Relaxed point defects in Ti4Ge3Si (P21/m)

Each is one defect in a periodic cell, named by the atoms that it adds and removes. Nearby atoms may have rearranged, and its site needn't be the most stable one. Unless it was free, the lattice is the bulk crystal's, which may come from another functional.

One interstitial Be atom (BeGe24Si8Ti32), relaxed in r2SCAN with the lattice free:
65
Lattice="5.0732 7.45 0.0145 0 14.9001 0 -10.1294 -22.35 13.3155" pbc="T T T"
Ge 4.246 8.375 0.356
Ge 4.261 12.111 0.368
Ge 4.261 15.825 0.368
Ge 4.246 19.562 0.356
Ti 1.837 4.661 1.204
Ti 1.837 8.375 1.204
Ti 1.84 12.088 1.189
Ti 1.84 15.848 1.189
Ti -0.705 -0.932 2.203
Ti -0.703 2.777 2.187
Ti -0.7 6.518 2.205
Ti -0.703 10.259 2.187
Ge 1.73 2.811 3.026
Ge 1.745 6.518 3.029
Ge 1.73 10.225 3.026
Ge 1.737 13.968 2.988
Si -1.81 -2.789 3.639
Si -1.81 0.925 3.639
Si -1.823 4.623 3.588
Si -1.823 8.413 3.588
Ti 0.607 0.922 4.469
Ti 0.579 4.672 4.493
Ti 0.579 8.364 4.493
Ti 0.607 12.114 4.469
Ti -1.847 6.518 5.258
Ti -1.855 -4.662 5.413
Ti -1.838 -0.932 5.433
Ti -1.855 2.798 5.413
Ge -4.236 -8.382 6.326
Ge -4.278 -4.621 6.292
Ge -4.247 -0.932 6.334
Ge -4.278 2.757 6.292
Ge -0.841 -2.813 7.002
Ge -0.841 0.949 7.002
Ge -0.874 4.693 7.015
Ge -0.874 8.343 7.015
Be -2.345 6.518 7.557
Ti -3.267 -2.778 7.928
Ti -3.267 0.914 7.928
Ti -3.299 -6.312 7.964
Ti -3.299 4.448 7.964
Ti -5.701 -12.125 8.84
Ti -5.694 -8.382 8.831
Ti -5.701 -4.639 8.84
Ti -5.597 -0.932 8.995
Si -3.256 -8.382 9.652
Si -3.217 -0.932 9.739
Si -3.294 -4.596 9.769
Si -3.294 2.732 9.769
Ge -6.838 -13.935 10.339
Ge -6.803 -10.243 10.317
Ge -6.803 -6.521 10.317
Ge -6.838 -2.829 10.339
Ti -4.372 -10.233 11.13
Ti -4.372 -6.531 11.13
Ti -4.39 -2.765 11.161
Ti -4.39 0.901 11.161
Ti -6.927 -15.832 12.121
Ti -6.92 -8.382 12.139
Ti -6.922 -12.094 12.158
Ti -6.922 -4.67 12.158
Ge -9.342 -19.551 12.975
Ge -9.332 -15.832 12.968
Ge -9.342 -12.113 12.975
Ge -9.33 -8.382 13.004
